Relaxed crystal structures

HgCr2S4 (Fd-3m), relaxed in r2SCAN+rVV10:
{"group": "Fd-3m", "origin": 2, "cell": {"a": 10.253}, "sites": [["Hg", "8a", 0.125, 0.125, 0.125], ["Cr", "16d", 0.5, 0.5, 0.5], ["S", "32e", 0.2657, 0.2657, 0.2657]]}

YCrS3 (Pnma), relaxed in r2SCAN+rVV10:
{"group": "Pnma", "cell": {"a": 6.776, "b": 9.021, "c": 6.163}, "sites": [["Y", "4c", 0.1033, 0.25, 0.9584], ["Cr", "4b", 0, 0, 0.5], ["S", "4c", 0.4684, 0.25, 0.1273], ["S", "8d", 0.313, 0.0576, 0.676]]}

CrSbS (P213), relaxed in r2SCAN+rVV10:
{"group": "P2_13", "cell": {"a": 6.195}, "sites": [["Cr", "4a", 0.977, 0.977, 0.977], ["Sb", "4a", 0.621, 0.621, 0.621], ["S", "4a", 0.3869, 0.3869, 0.3869]]}

CrSbTe (P213), relaxed in r2SCAN+rVV10:
{"group": "P2_13", "cell": {"a": 6.637}, "sites": [["Cr", "4a", 0.0004, 0.0004, 0.0004], ["Sb", "4a", 0.6244, 0.6244, 0.6244], ["Te", "4a", 0.3791, 0.3791, 0.3791]]}

CrSbTe (Pmn21), relaxed in r2SCAN+rVV10:
{"group": "Pmn2_1", "cell": {"a": 4.071, "b": 5.528, "c": 6.651}, "sites": [["Cr", "2a", 0, 0.7489, 0], ["Sb", "2a", 0, 0.9613, 0.3671], ["Te", "2a", 0, 0.5518, 0.6252]]}

CrSbTe (P21/c), relaxed in r2SCAN+rVV10:
{"group": "P2_1/c", "cell": {"a": 6.87, "b": 6.659, "c": 6.837, "beta": 106.74}, "sites": [["Cr", "4e", 0.2519, -0.0008, 0.2515], ["Sb", "4e", 0.1415, 0.6318, 0.3551], ["Te", "4e", 0.349, 0.3739, 0.1508]]}

CrSb3 (Im-3), relaxed in r2SCAN+rVV10:
{"group": "Im-3", "cell": {"a": 9.487}, "sites": [["Cr", "8c", 0.25, 0.25, 0.25], ["Sb", "24g", 0, 0.345, 0.1503]]}

CrAsS (P213), relaxed in r2SCAN+rVV10:
{"group": "P2_13", "cell": {"a": 5.928}, "sites": [["Cr", "4a", 0.9917, 0.9917, 0.9917], ["As", "4a", 0.6147, 0.6147, 0.6147], ["S", "4a", 0.3916, 0.3916, 0.3916]]}

CrSbTe (Pca21), relaxed in r2SCAN+rVV10:
{"group": "Pca2_1", "cell": {"a": 6.631, "b": 6.649, "c": 6.625}, "sites": [["Cr", "4a", -0.0002, 0.2504, 0], ["Sb", "4a", 0.6268, 0.8771, 0.6261], ["Te", "4a", 0.381, 0.6305, 0.3807]]}

CrSbPo (Pca21), relaxed in r2SCAN+rVV10:
{"group": "Pca2_1", "cell": {"a": 6.757, "b": 6.774, "c": 6.755}, "sites": [["Cr", "4a", 0.0074, 0.2393, 0], ["Sb", "4a", 0.6268, 0.8794, 0.6296], ["Po", "4a", 0.378, 0.6299, 0.3809]]}

CrSbTe (P21/c), relaxed in r2SCAN+rVV10:
{"group": "P2_1/c", "cell": {"a": 6.616, "b": 6.626, "c": 6.644, "beta": 89.39}, "sites": [["Cr", "2a", 0, 0, 0], ["Cr", "2d", 0.5, 0, 0.5], ["Sb", "4e", 0.3805, 0.3774, 0.3767], ["Te", "4e", 0.1287, 0.6238, 0.8776]]}
